Relaxed point defects in Ba3Sc4O9 (R-3m)

Each is one defect in a periodic cell, named by the atoms that it adds and removes. Nearby atoms may have rearranged, and its site needn't be the most stable one. Unless it was free, the lattice is the bulk crystal's, which may come from another functional.

One interstitial Se atom (Ba12O36Sc16Se, charge -2), loosely relaxed in r2SCAN:
65
Lattice="-5.789 -3.3423 7.9385 0 6.6846 7.9385 -5.789 3.3423 -7.9385" pbc="T T T"
Sc -5.745 3.444 -4.239
O -5.779 1.751 -2.678
O -7.186 4.161 -2.687
O -4.457 4.208 -2.618
Ba -8.722 1.723 -2.223
Ba -5.756 6.691 -2.215
Ba -2.999 1.624 -2.047
Sc -5.821 3.379 -1.24
O -7.411 2.67 -0.257
O -5.777 5.133 -0.108
O -2.891 -0.02 0.05
O -4.439 2.511 0.056
O -1.532 2.552 0.09
Sc -8.782 1.849 1.079
Sc -5.76 6.853 1.106
Sc -2.953 1.646 1.279
Ba -5.714 3.829 2.031
O -8.732 3.57 2.232
Se -6.7 1.202 2.298
O -5.791 8.429 2.527
O -10.003 0.961 2.601
O -1.336 1.111 2.606
O -7.148 6.023 2.563
O -4.313 6.081 2.579
O -3.122 3.304 2.666
O -3.908 0.464 2.868
Sc -8.681 5.023 3.634
Sc -2.899 5.064 3.76
Sc -5.677 -0.286 3.925
O -7.821 -0.541 4.063
Sc -5.78 6.774 4.075
Sc -2.895 1.663 4.199
Sc -8.598 1.397 4.298
O -8.709 3.447 5.059
O -4.325 5.826 5.248
O -7.262 5.874 5.222
O -2.844 3.436 5.31
O -10.113 5.795 5.252
O -1.529 5.859 5.285
O -4.443 0.874 5.418
O -5.685 -1.695 5.462
Ba -5.802 3.313 5.738
O -7.28 1.21 5.839
Sc -8.688 5.043 6.599
Sc -2.892 5.022 6.695
Sc -5.893 0.069 6.792
Ba -5.808 6.667 7.598
Ba -5.797 -3.256 7.847
Ba -2.928 1.717 7.847
O -10.143 4.221 7.783
O -7.228 4.174 7.838
O -8.704 6.745 7.78
O -4.479 -0.862 7.899
O -4.36 4.211 7.875
O -1.428 4.228 7.853
Ba -8.666 1.703 7.978
O -5.682 1.676 8.045
Sc -5.779 3.37 9.113
Ba -2.891 4.953 10.006
Ba -8.652 5.095 9.955
Ba -5.754 0.043 10.073
O -7.176 2.476 10.529
O -4.383 2.585 10.544
O -5.651 4.844 10.607
Sc -5.796 3.323 12.085

One interstitial Se atom (Ba12O36Sc16Se), loosely relaxed in r2SCAN:
65
Lattice="-5.789 -3.3423 7.9385 0 6.6846 7.9385 -5.789 3.3423 -7.9385" pbc="T T T"
Ba -5.719 3.235 -7.47
Sc -5.729 3.347 -4.042
O -5.799 1.732 -2.532
O -4.32 4.132 -2.537
O -7.118 4.184 -2.543
Ba -8.501 1.682 -2.057
Ba -5.647 6.617 -2.028
Ba -3.105 1.741 -1.946
Sc -5.765 3.374 -1.092
O -8.665 0.007 0.016
O -2.756 0.019 0.042
O -10.15 2.468 0.033
Ba -5.722 0.007 0.099
O -7.232 2.541 0.062
O -5.746 5.005 0.099
Ba -8.62 5.056 0.051
O -7.161 7.505 0.059
O -4.367 2.524 0.166
Sc -8.659 1.663 1.251
Sc -2.828 1.698 1.283
Sc -5.722 6.652 1.287
Ba -5.762 3.313 2.197
O -7.232 0.81 2.601
O -1.443 0.781 2.691
O -10.05 0.863 2.708
O -4.282 0.97 2.679
O -8.597 3.236 2.683
O -2.75 3.243 2.722
O -4.364 5.782 2.658
O -7.141 5.913 2.681
O -5.637 8.29 2.736
Sc -5.744 -0.018 3.724
Sc -2.843 4.946 3.784
Sc -8.594 4.958 3.794
Sc -8.598 1.643 4.238
Sc -5.709 6.686 4.227
Sc -2.874 1.649 4.252
O -1.307 5.314 5.135
O -9.995 5.574 5.199
O -4.302 0.645 5.334
O -7.053 0.829 5.318
O -4.132 5.929 5.334
O -8.537 3.328 5.382
O -3.068 3.326 5.386
O -7.187 5.805 5.359
Se -5.843 -2.013 5.718
Ba -5.734 3.427 5.837
Sc -2.767 5.013 6.733
Sc -8.643 5.016 6.759
Sc -5.756 0.217 6.852
O -5.635 1.797 7.949
O -4.233 4.231 7.897
O -10.065 4.169 8.006
O -7.157 4.239 7.962
O -7.257 -0.609 8.083
Ba -8.629 1.721 8.063
Sc -5.67 3.446 9.108
Ba -5.74 -0.009 10.107
Ba -8.574 4.977 10.125
Ba -2.819 5.006 10.094
O -7.156 2.487 10.416
O -5.397 5.04 10.398
O -4.313 2.412 10.472
Sc -5.755 2.962 11.907
O -7.007 4.753 12.258

One interstitial Se atom (Ba12O36Sc16Se, charge +2), loosely relaxed in r2SCAN:
65
Lattice="-5.789 -3.3423 7.9385 0 6.6846 7.9385 -5.789 3.3423 -7.9385" pbc="T T T"
Se -4.677 2.778 -6.271
Sc -5.975 3.475 -3.891
O -5.881 1.775 -2.61
O -4.414 4.175 -2.611
O -7.225 4.246 -2.486
Ba -2.994 1.746 -2.186
Ba -8.657 1.664 -2.126
Ba -5.748 6.705 -2.124
Sc -5.765 3.361 -1.099
O -10.092 2.483 -0.052
Ba -8.631 5.009 -0.074
O -7.18 7.529 -0.061
O -8.654 0.011 0.026
O -4.313 2.514 -0.015
O -5.71 5.034 0.048
O -7.186 2.508 0.063
Sc -8.611 1.705 1.195
Sc -2.866 1.673 1.177
Sc -5.761 6.663 1.197
Ba -5.723 3.355 2.156
O -4.358 0.951 2.555
O -2.902 3.308 2.553
O -4.325 5.996 2.649
O -7.396 0.707 2.659
O -1.583 0.872 2.744
O -10.273 0.975 2.704
O -8.591 3.233 2.677
O -7.117 5.958 2.673
O -5.853 8.454 2.694
Sc -5.755 -0.002 3.714
Sc -2.854 4.992 3.711
Sc -8.628 5.008 3.773
Sc -2.941 1.705 4.138
Sc -8.639 1.696 4.231
Sc -5.766 6.671 4.236
O -5.891 -1.603 5.14
O -1.485 5.809 5.143
O -4.358 0.726 5.234
O -2.927 3.424 5.244
O -7.143 0.907 5.326
O -7.246 5.797 5.343
O -4.291 5.85 5.33
O -10.041 5.864 5.26
O -8.727 3.41 5.361
Ba -5.779 3.36 5.766
Sc -5.753 0.022 6.662
Sc -2.89 4.997 6.662
Sc -8.649 5.025 6.772
O -5.674 1.647 7.844
O -7.235 -0.815 7.866
Ba -8.611 1.658 7.915
O -7.138 4.134 7.891
O -4.256 4.138 7.857
Ba -5.726 6.67 7.922
O -2.891 6.704 7.863
O -10.107 4.276 8.03
Sc -5.6 3.252 9.038
Ba -5.788 -0.026 9.988
Ba -2.833 5.049 9.983
Ba -8.117 4.69 10.143
O -7.026 2.374 10.458
O -4.28 2.461 10.488
O -5.536 4.923 10.466
Sc -5.678 3.292 11.943
Ba -6.042 3.495 15.144

One interstitial Se atom (Ba12O36Sc16Se, charge +4), loosely relaxed in r2SCAN:
65
Lattice="-5.789 -3.3423 7.9385 0 6.6846 7.9385 -5.789 3.3423 -7.9385" pbc="T T T"
Sc -5.783 3.347 -4.202
O -4.407 4.135 -2.808
O -5.82 1.727 -2.59
O -7.198 4.128 -2.591
Ba -8.68 1.673 -2.127
Ba -2.896 1.662 -2.108
Ba -5.798 6.688 -2.118
Sc -5.795 3.34 -1.217
O -7.229 2.511 -0.052
Ba -11.54 0.023 0.007
Ba -5.83 0.023 0.014
O -4.307 2.556 0.001
O -1.481 2.566 0.012
Ba -8.684 4.972 0.014
O -5.741 5.023 -0.004
O -4.309 7.459 0.009
O -2.891 0.006 0.101
O -7.226 7.528 0.103
Sc -8.685 1.67 1.078
Sc -2.895 1.665 1.191
Sc -5.793 6.686 1.193
Se -2.924 4.989 1.822
Ba -5.93 3.265 2.076
O -10.1 0.856 2.491
O -7.274 0.854 2.493
O -8.684 3.303 2.492
O -4.282 0.97 2.673
O -1.509 0.976 2.676
O -2.909 3.506 2.685
O -4.21 5.735 2.677
O -7.096 5.84 2.673
O -5.686 8.232 2.68
Sc -5.796 0.003 3.737
Sc -8.687 5.008 3.738
Sc -8.69 1.669 3.89
Sc -2.895 1.568 4.275
Sc -5.878 6.734 4.272
Sc -2.899 5.013 4.385
O -7.17 0.796 5.129
O -8.691 3.42 5.129
O -5.771 -1.613 5.348
O -4.384 0.784 5.339
O -10.07 5.841 5.35
O -7.3 5.835 5.339
O -2.895 3.358 5.436
O -4.329 5.845 5.435
O -1.46 5.842 5.419
Ba -5.775 3.351 5.828
Sc -5.784 -0.001 6.719
Sc -8.682 5.02 6.719
Ba -8.679 1.677 6.971
Sc -2.892 5.014 7.021
O -4.352 -0.829 7.887
O -5.834 1.683 7.927
O -7.246 4.136 7.925
O -8.686 6.674 7.886
O -4.338 4.181 8.051
Sc -5.786 3.344 9.125
Ba -5.662 -0.071 10.028
Ba -8.684 5.157 10.017
Ba -2.893 5.013 10.184
O -7.415 2.407 10.59
O -4.503 2.486 10.616
O -5.885 4.886 10.616
Sc -5.703 3.392 12.214

One interstitial Se atom (Ba12O36Sc16Se, charge -1, atomic moments summing to 0.8 μB), relaxed in r2SCAN:
65
Lattice="-5.789 -3.3423 7.9385 0 6.6846 7.9385 -5.789 3.3423 -7.9385" pbc="T T T"
Sc -5.752 3.42 -4.238
O -5.783 1.747 -2.681
O -7.181 4.16 -2.682
O -4.43 4.211 -2.644
Ba -8.715 1.731 -2.19
Ba -5.776 6.698 -2.192
Ba -2.896 1.722 -2.125
Sc -5.822 3.375 -1.251
O -7.369 2.653 -0.152
O -8.8 0.093 -0.149
O -5.792 5.087 -0.082
O -2.887 0.023 -0.021
O -4.426 2.498 0.022
O -1.525 2.584 0.054
Sc -8.839 1.808 1.082
Sc -5.803 6.779 1.106
Sc -2.941 1.671 1.235
Ba -5.755 3.646 2.048
Se -6.814 0.903 2.239
O -7.192 5.949 2.548
O -5.8 8.373 2.546
O -10.046 0.929 2.577
O -1.353 1.05 2.583
O -8.635 3.32 2.555
O -3.033 3.326 2.625
O -4.389 5.97 2.553
O -3.955 0.591 2.812
Sc -8.69 5.006 3.696
Sc -2.906 5.07 3.736
O -7.723 -0.406 3.863
Sc -5.545 -0.25 3.956
Sc -5.789 6.749 4.06
Sc -8.657 1.607 4.234
Sc -2.868 1.688 4.178
O -8.774 3.466 5.231
O -7.243 5.846 5.233
O -10.051 5.879 5.247
O -4.282 5.877 5.224
O -2.885 3.439 5.294
O -1.487 5.82 5.286
O -4.394 0.866 5.413
O -5.756 -1.652 5.497
O -7.253 1.207 5.715
Ba -5.796 3.35 5.779
Sc -8.7 5.065 6.647
Sc -2.88 5.038 6.676
Sc -5.896 0.123 6.789
Ba -5.751 6.674 7.502
O -10.18 4.221 7.801
Ba -5.819 -3.251 7.857
O -4.452 -0.726 7.938
Ba -8.679 1.73 7.91
Ba -2.942 1.722 7.886
O -4.346 4.229 7.89
O -1.446 4.215 7.855
O -7.221 4.257 7.893
O -5.753 1.745 8.02
Sc -5.767 3.41 9.147
Ba -8.769 4.995 9.942
Ba -2.843 5.013 9.994
Ba -5.824 0.061 10.069
O -4.424 2.398 10.516
O -7.223 2.614 10.536
O -5.407 4.815 10.717
Sc -5.77 3.321 12.106

One interstitial Se atom (Ba12O36Sc16Se, charge +1, atomic moments summing to 0.8 μB), loosely relaxed in r2SCAN:
65
Lattice="-5.789 -3.3423 7.9385 0 6.6846 7.9385 -5.789 3.3423 -7.9385" pbc="T T T"
Ba -5.687 3.177 -7.37
Sc -5.73 3.355 -4.021
O -7.093 4.232 -2.553
O -5.851 1.729 -2.53
O -4.301 4.111 -2.523
Ba -8.54 1.659 -2.055
Ba -3.204 1.688 -2.02
Ba -5.656 6.637 -2.044
Sc -5.784 3.381 -1.091
O -8.716 0.012 0.047
O -2.791 0.002 0.021
O -7.144 7.518 0.047
Ba -5.743 0.012 0.082
O -7.199 2.506 0.07
O -4.323 2.542 0.127
O -10.082 2.579 0.068
O -5.767 5.004 0.097
Ba -8.594 5.056 0.117
Sc -2.831 1.661 1.246
Sc -8.641 1.673 1.266
Sc -5.717 6.634 1.289
Ba -5.735 3.303 2.193
O -7.247 0.734 2.585
O -4.287 0.966 2.622
O -2.672 3.232 2.64
O -1.46 0.741 2.687
O -10.068 0.93 2.736
O -8.483 3.237 2.719
O -4.408 5.733 2.667
O -7.189 5.961 2.679
O -5.589 8.283 2.754
Sc -5.734 -0.009 3.7
Sc -2.848 4.92 3.756
Sc -8.604 4.982 3.805
Sc -2.85 1.631 4.214
Sc -8.599 1.664 4.244
Sc -5.733 6.675 4.22
O -6.92 -1.854 4.461
O -1.313 5.322 5.095
O -9.968 5.832 5.227
O -4.258 0.517 5.251
O -6.973 0.936 5.286
O -3.117 3.323 5.31
O -4.151 5.921 5.332
O -8.683 3.384 5.389
O -7.185 5.769 5.36
Ba -5.753 3.478 5.82
Se -5.99 -2.084 5.956
Sc -2.767 5.007 6.722
Sc -5.646 0.272 6.793
Sc -8.656 5.039 6.783
O -7.178 -0.728 7.926
O -5.704 1.805 7.937
O -4.223 4.209 7.911
Ba -8.618 1.701 8.02
O -10.048 4.149 8.027
O -7.149 4.29 7.977
Sc -5.679 3.437 9.095
Ba -5.737 -0.026 10.085
Ba -2.812 5.005 10.097
Ba -8.568 4.965 10.166
O -7.191 2.551 10.414
O -4.37 2.304 10.481
O -5.364 4.914 10.55
Sc -5.764 3.012 11.865

One interstitial Se atom (Ba12O36Sc16Se, charge +3, atomic moments summing to 0.8 μB), loosely relaxed in r2SCAN:
65
Lattice="-5.789 -3.3423 7.9385 0 6.6846 7.9385 -5.789 3.3423 -7.9385" pbc="T T T"
Sc -5.771 3.341 -4.129
O -4.34 4.105 -2.629
O -5.801 1.731 -2.501
O -7.122 4.223 -2.5
Ba -8.645 1.693 -2.137
Ba -2.872 1.693 -2.093
Ba -5.75 6.693 -2.097
Sc -5.798 3.334 -1.148
O -2.903 0.014 0.042
O -7.223 7.484 0.044
Ba -5.812 -0.002 0.068
O -7.241 2.511 0.055
Ba -8.701 4.99 0.067
O -4.285 2.665 0.2
O -5.596 4.959 0.231
Sc -8.799 1.611 1.142
Sc -2.828 1.591 1.256
Sc -5.814 6.773 1.26
Se -3.995 4.352 1.407
Ba -6.284 3.06 2.396
O -8.823 3.275 2.544
O -7.4 0.721 2.551
O -10.169 0.87 2.598
O -2.93 3.393 2.626
O -4.369 5.687 2.645
O -1.536 0.872 2.735
O -4.329 0.971 2.66
O -7.178 5.89 2.661
O -5.674 8.244 2.737
Sc -5.783 -0.021 3.743
Sc -8.722 5.041 3.749
Sc -8.766 1.637 4.04
Sc -2.741 5.096 3.98
Sc -2.878 1.634 4.266
Sc -5.806 6.709 4.273
O -7.09 0.932 5.156
O -8.73 3.435 5.174
O -5.88 -1.589 5.276
O -4.303 0.728 5.331
O -2.841 3.431 5.303
O -7.235 5.805 5.339
O -10.029 5.906 5.283
O -4.181 5.916 5.296
O -1.393 5.801 5.404
Ba -5.602 3.453 5.79
Sc -5.742 -0.013 6.687
Sc -8.676 5.073 6.692
Sc -2.847 5.031 6.816
Ba -8.288 1.917 7.199
O -4.37 -0.873 7.877
O -7.239 -0.813 7.935
O -5.713 1.703 7.874
O -10.119 4.171 7.932
O -7.176 4.234 7.882
O -4.306 4.196 7.939
O -8.717 6.686 7.886
Sc -5.775 3.356 9.139
Ba -5.796 0.046 10.016
Ba -8.654 4.984 10.02
Ba -2.926 4.987 10.109
O -4.392 2.535 10.527
O -5.689 4.976 10.523
O -7.179 2.609 10.638
Sc -5.752 3.378 12.089
Ba -5.772 3.353 15.766
